Relaxed structures from a DFT study of atomic O adsorbed on Rh(111) precovered with 2.0 CH2CHCH2 per nm²

They can include metastable forms and reference structures, such as a clean host or a free molecule. Learned potentials proposed many of the starting structures, and made any amorphous part.

A slab (C6H10ORh64), relaxed in rev-vdW-DF2 with the first 32 atoms held:
81
Lattice="10.7803 0 0 -5.3901 9.336 0 0 0 22.5" pbc="T T F"
Rh 0 1.556 6
Rh 2.695 1.556 6
Rh 5.39 1.556 6
Rh 8.085 1.556 6
Rh -1.347 3.89 6
Rh 1.347 3.89 6
Rh 4.043 3.89 6
Rh 6.738 3.89 6
Rh -2.695 6.224 6
Rh 0 6.224 6
Rh 2.695 6.224 6
Rh 5.39 6.224 6
Rh -4.043 8.558 6
Rh -1.348 8.558 6
Rh 1.348 8.558 6
Rh 4.043 8.558 6
Rh 1.347 0.778 8.2
Rh 4.043 0.778 8.2
Rh 6.738 0.778 8.2
Rh 9.433 0.778 8.2
Rh 0 3.112 8.2
Rh 2.695 3.112 8.2
Rh 5.39 3.112 8.2
Rh 8.085 3.112 8.2
Rh -1.347 5.446 8.2
Rh 1.347 5.446 8.2
Rh 4.043 5.446 8.2
Rh 6.738 5.446 8.2
Rh -2.695 7.78 8.2
Rh 0 7.78 8.2
Rh 2.695 7.78 8.2
Rh 5.39 7.78 8.2
Rh 8.075 4.672 10.33
Rh 1.342 7.01 10.344
Rh 5.379 0.011 10.385
Rh 1.356 2.324 10.363
Rh 4.051 2.334 10.367
Rh 6.719 2.328 10.411
Rh 9.418 2.344 10.365
Rh -0.019 4.67 10.366
Rh 2.698 4.669 10.357
Rh 5.398 4.68 10.385
Rh -1.358 7.013 10.396
Rh 4.051 7.012 10.374
Rh 6.735 6.996 10.376
Rh -2.7 9.327 10.375
Rh 2.705 9.333 10.377
Rh 5.384 9.332 10.376
Rh 8.093 1.538 12.516
Rh -0.01 1.589 12.517
Rh 2.658 1.592 12.526
Rh 1.329 3.898 12.528
Rh 4.026 3.905 12.513
Rh 0.033 6.237 12.514
Rh 2.661 6.211 12.503
Rh 1.355 8.542 12.506
Rh -4.032 8.579 12.517
Rh -1.325 3.884 12.619
Rh 6.714 3.893 12.587
Rh 5.338 6.236 12.605
Rh -2.693 6.254 12.595
Rh -1.351 8.548 12.624
Rh 5.39 1.573 12.69
Rh 4.03 8.577 12.712
O 8.077 4.678 13.82
C 4.332 0.91 14.699
C 5.181 6.516 14.69
C 5.002 7.957 14.704
C -1.22 8.807 14.715
H 3.417 1.514 14.819
C 5.577 1.593 14.813
C 3.749 8.623 14.827
H -4.872 8.567 14.85
H 4.318 5.937 15.048
H 6.453 1.011 15.119
H 6.138 6.153 15.086
H 2.875 8.027 15.113
H -0.354 8.236 15.075
H -2.171 8.444 15.122
H 9.131 0.321 15.184
H 5.573 2.63 15.16

A slab (C6H10ORh64), relaxed in rev-vdW-DF2 with the first 32 atoms held:
81
Lattice="10.7803 0 0 -5.3901 9.336 0 0 0 22.5" pbc="T T F"
Rh 0 1.556 6
Rh 2.695 1.556 6
Rh 5.39 1.556 6
Rh 8.085 1.556 6
Rh -1.347 3.89 6
Rh 1.347 3.89 6
Rh 4.043 3.89 6
Rh 6.738 3.89 6
Rh -2.695 6.224 6
Rh 0 6.224 6
Rh 2.695 6.224 6
Rh 5.39 6.224 6
Rh -4.043 8.558 6
Rh -1.348 8.558 6
Rh 1.348 8.558 6
Rh 4.043 8.558 6
Rh 1.347 0.778 8.2
Rh 4.043 0.778 8.2
Rh 6.738 0.778 8.2
Rh 9.433 0.778 8.2
Rh 0 3.112 8.2
Rh 2.695 3.112 8.2
Rh 5.39 3.112 8.2
Rh 8.085 3.112 8.2
Rh -1.347 5.446 8.2
Rh 1.347 5.446 8.2
Rh 4.043 5.446 8.2
Rh 6.738 5.446 8.2
Rh -2.695 7.78 8.2
Rh 0 7.78 8.2
Rh 2.695 7.78 8.2
Rh 5.39 7.78 8.2
Rh 2.683 0.013 10.384
Rh 5.398 0.005 10.37
Rh 8.084 0.015 10.371
Rh 10.771 -0.001 10.387
Rh 1.349 2.328 10.37
Rh 4.026 2.325 10.388
Rh 6.736 2.344 10.384
Rh 9.433 2.322 10.371
Rh -0.01 4.661 10.361
Rh 2.701 4.681 10.377
Rh 5.402 4.658 10.389
Rh 8.067 4.664 10.368
Rh -4.049 7.019 10.37
Rh -1.358 7.006 10.351
Rh 1.348 7.008 10.351
Rh 4.044 7.005 10.354
Rh 5.374 1.536 12.51
Rh -0.033 1.572 12.516
Rh -1.328 3.911 12.51
Rh 1.34 3.932 12.513
Rh 4.013 3.916 12.519
Rh -2.699 6.239 12.507
Rh -0.049 6.209 12.517
Rh 5.423 6.218 12.517
Rh -1.32 8.537 12.515
Rh 8.066 1.592 12.618
Rh 2.694 6.217 12.613
Rh -4.047 8.55 12.612
Rh 1.321 8.564 12.601
Rh 4.041 8.557 12.597
Rh 2.693 1.569 12.7
Rh 6.716 3.902 12.722
O 2.67 7.79 13.847
C 1.686 0.984 14.692
C 7.872 1.88 14.696
C 7.658 3.318 14.725
C -3.908 8.881 14.695
H 0.79 1.612 14.826
C 2.949 1.628 14.822
C 6.385 3.943 14.834
H -2.234 3.947 14.883
H 7.025 1.269 15.037
H 3.81 1.019 15.119
H 8.829 1.54 15.112
H 5.523 3.324 15.104
H -3.055 8.291 15.058
H -4.869 8.548 15.11
H 2.97 2.664 15.169
H 6.334 4.976 15.189

A slab (C6H10ORh64), relaxed in rev-vdW-DF2 with the first 32 atoms held:
81
Lattice="10.7803 0 0 -5.3901 9.336 0 0 0 22.5" pbc="T T F"
Rh 0 1.556 6
Rh 2.695 1.556 6
Rh 5.39 1.556 6
Rh 8.085 1.556 6
Rh -1.347 3.89 6
Rh 1.347 3.89 6
Rh 4.043 3.89 6
Rh 6.738 3.89 6
Rh -2.695 6.224 6
Rh 0 6.224 6
Rh 2.695 6.224 6
Rh 5.39 6.224 6
Rh -4.043 8.558 6
Rh -1.348 8.558 6
Rh 1.348 8.558 6
Rh 4.043 8.558 6
Rh 1.347 0.778 8.2
Rh 4.043 0.778 8.2
Rh 6.738 0.778 8.2
Rh 9.433 0.778 8.2
Rh 0 3.112 8.2
Rh 2.695 3.112 8.2
Rh 5.39 3.112 8.2
Rh 8.085 3.112 8.2
Rh -1.347 5.446 8.2
Rh 1.347 5.446 8.2
Rh 4.043 5.446 8.2
Rh 6.738 5.446 8.2
Rh -2.695 7.78 8.2
Rh 0 7.78 8.2
Rh 2.695 7.78 8.2
Rh 5.39 7.78 8.2
Rh 1.34 7.009 10.331
Rh 0.002 0.009 10.376
Rh 5.388 0.01 10.392
Rh 8.079 0 10.366
Rh -1.342 2.33 10.391
Rh 1.338 2.33 10.362
Rh 4.04 2.329 10.378
Rh 6.734 2.342 10.385
Rh -0.004 4.676 10.371
Rh 2.701 4.667 10.37
Rh 5.397 4.668 10.365
Rh 8.065 4.656 10.393
Rh -4.047 7.014 10.378
Rh -1.346 7.006 10.37
Rh 4.036 7.002 10.358
Rh -2.702 9.334 10.355
Rh 8.08 1.536 12.514
Rh 2.699 1.576 12.51
Rh -1.343 3.921 12.523
Rh 1.34 3.877 12.502
Rh 4.011 3.925 12.525
Rh -2.692 6.238 12.523
Rh 5.369 6.243 12.513
Rh -1.395 8.585 12.515
Rh 4.04 8.563 12.496
Rh 5.394 1.549 12.627
Rh -0.036 6.222 12.617
Rh 2.712 6.214 12.612
Rh -4.06 8.55 12.628
Rh 1.334 8.582 12.605
Rh -0.016 1.574 12.714
Rh 6.736 3.904 12.7
O 1.345 7.006 13.82
C 0.934 0.973 14.71
C 5.556 1.866 14.708
C 5.739 3.308 14.704
C -4.265 8.867 14.705
C -0.326 1.627 14.824
H 4.834 3.923 14.841
C 6.995 3.967 14.82
H 1.833 1.589 14.864
H 9.582 1.024 15.103
H 6.414 1.284 15.07
H 4.603 1.52 15.129
H 7.866 3.372 15.115
H 5.652 8.283 15.055
H -3.315 8.523 15.135
H -0.345 2.662 15.18
H 7.013 5.005 15.164

A slab (C6H10ORh64), relaxed in rev-vdW-DF2 with the first 32 atoms held:
81
Lattice="10.7803 0 0 -5.3901 9.336 0 0 0 22.5" pbc="T T F"
Rh 0 1.556 6
Rh 2.695 1.556 6
Rh 5.39 1.556 6
Rh 8.085 1.556 6
Rh -1.347 3.89 6
Rh 1.347 3.89 6
Rh 4.043 3.89 6
Rh 6.738 3.89 6
Rh -2.695 6.224 6
Rh 0 6.224 6
Rh 2.695 6.224 6
Rh 5.39 6.224 6
Rh -4.043 8.558 6
Rh -1.348 8.558 6
Rh 1.348 8.558 6
Rh 4.043 8.558 6
Rh 1.347 0.778 8.2
Rh 4.043 0.778 8.2
Rh 6.738 0.778 8.2
Rh 9.433 0.778 8.2
Rh 0 3.112 8.2
Rh 2.695 3.112 8.2
Rh 5.39 3.112 8.2
Rh 8.085 3.112 8.2
Rh -1.347 5.446 8.2
Rh 1.347 5.446 8.2
Rh 4.043 5.446 8.2
Rh 6.738 5.446 8.2
Rh -2.695 7.78 8.2
Rh 0 7.78 8.2
Rh 2.695 7.78 8.2
Rh 5.39 7.78 8.2
Rh 0.004 4.669 10.348
Rh -1.346 7.01 10.35
Rh 2.685 0.01 10.385
Rh 10.775 0.004 10.403
Rh -1.345 2.329 10.35
Rh 1.353 2.331 10.366
Rh 4.019 2.325 10.388
Rh 6.725 2.331 10.354
Rh -2.69 4.667 10.371
Rh 2.681 4.677 10.397
Rh 5.379 4.673 10.362
Rh -4.052 7.019 10.379
Rh 1.355 7.008 10.384
Rh 4.037 7.004 10.366
Rh 0.01 9.327 10.383
Rh 2.693 9.331 10.368
Rh 5.404 1.58 12.516
Rh 8.03 1.564 12.508
Rh 4.036 3.896 12.521
Rh 6.74 3.899 12.522
Rh -2.702 6.209 12.518
Rh 5.395 6.22 12.525
Rh -0.041 6.256 12.504
Rh -1.346 8.53 12.504
Rh 4.058 8.585 12.525
Rh -0.037 1.576 12.576
Rh -1.391 3.916 12.61
Rh 1.348 3.893 12.594
Rh 2.681 6.199 12.611
Rh -4.038 8.56 12.631
Rh 2.749 1.528 12.736
Rh 1.341 8.565 12.688
O -0.039 3.155 13.842
C 2.556 6.411 14.711
C 2.44 7.851 14.682
C -3.757 8.873 14.71
C 1.984 0.953 14.777
C 3.31 1.456 14.817
H 3.375 8.427 14.794
C 1.217 8.577 14.808
H 4.138 0.759 14.986
H 1.176 1.65 15.016
H -2.962 8.18 15.022
H 1.673 5.867 15.071
H 3.502 6.019 15.102
H 0.333 8.02 15.139
H 6.663 0.273 15.165
H 3.478 2.467 15.197
H -4.726 8.623 15.159

A slab (C6H10ORh64), relaxed in rev-vdW-DF2 with the first 32 atoms held:
81
Lattice="10.7803 0 0 -5.3901 9.336 0 0 0 22.5" pbc="T T F"
Rh 0 1.556 6
Rh 2.695 1.556 6
Rh 5.39 1.556 6
Rh 8.085 1.556 6
Rh -1.347 3.89 6
Rh 1.347 3.89 6
Rh 4.043 3.89 6
Rh 6.738 3.89 6
Rh -2.695 6.224 6
Rh 0 6.224 6
Rh 2.695 6.224 6
Rh 5.39 6.224 6
Rh -4.043 8.558 6
Rh -1.348 8.558 6
Rh 1.348 8.558 6
Rh 4.043 8.558 6
Rh 1.347 0.778 8.2
Rh 4.043 0.778 8.2
Rh 6.738 0.778 8.2
Rh 9.433 0.778 8.2
Rh 0 3.112 8.2
Rh 2.695 3.112 8.2
Rh 5.39 3.112 8.2
Rh 8.085 3.112 8.2
Rh -1.347 5.446 8.2
Rh 1.347 5.446 8.2
Rh 4.043 5.446 8.2
Rh 6.738 5.446 8.2
Rh -2.695 7.78 8.2
Rh 0 7.78 8.2
Rh 2.695 7.78 8.2
Rh 5.39 7.78 8.2
Rh -1.356 7.005 10.331
Rh 0 0.009 10.353
Rh 8.083 0.012 10.36
Rh 1.335 2.334 10.379
Rh 6.745 2.333 10.39
Rh 9.427 2.33 10.376
Rh 4.042 2.352 10.383
Rh -2.699 4.675 10.367
Rh -0.002 4.674 10.361
Rh 2.7 4.664 10.363
Rh 5.382 4.671 10.384
Rh 1.354 6.995 10.374
Rh 4.045 7.011 10.379
Rh 6.72 6.994 10.408
Rh -2.698 9.33 10.37
Rh -0.009 9.334 10.369
Rh 5.366 1.542 12.521
Rh 2.69 1.555 12.524
Rh -1.349 3.894 12.497
Rh 1.331 3.904 12.517
Rh 6.754 3.908 12.514
Rh 2.656 6.245 12.533
Rh -4.083 8.595 12.514
Rh 1.355 8.579 12.502
Rh 4.028 8.56 12.502
Rh 0.001 1.58 12.629
Rh 4.043 3.874 12.625
Rh -2.709 6.224 12.599
Rh 0.024 6.219 12.615
Rh -1.361 8.594 12.618
Rh 8.063 1.569 12.715
Rh 5.392 6.235 12.684
O -1.344 7.009 13.824
C 9.053 1.057 14.713
C -0.379 1.603 14.706
C 4.16 4.116 14.72
C 4.275 5.557 14.692
C 7.862 1.829 14.824
H 3.335 6.127 14.795
C 5.496 6.282 14.812
H 3.571 9.307 14.869
H 0.392 0.951 15.137
H -0.298 2.643 15.053
H 7.956 2.887 15.097
H 5.044 3.577 15.087
H 3.216 3.724 15.115
H 6.386 5.738 15.145
H 6.952 1.339 15.18
H 5.449 7.321 15.15
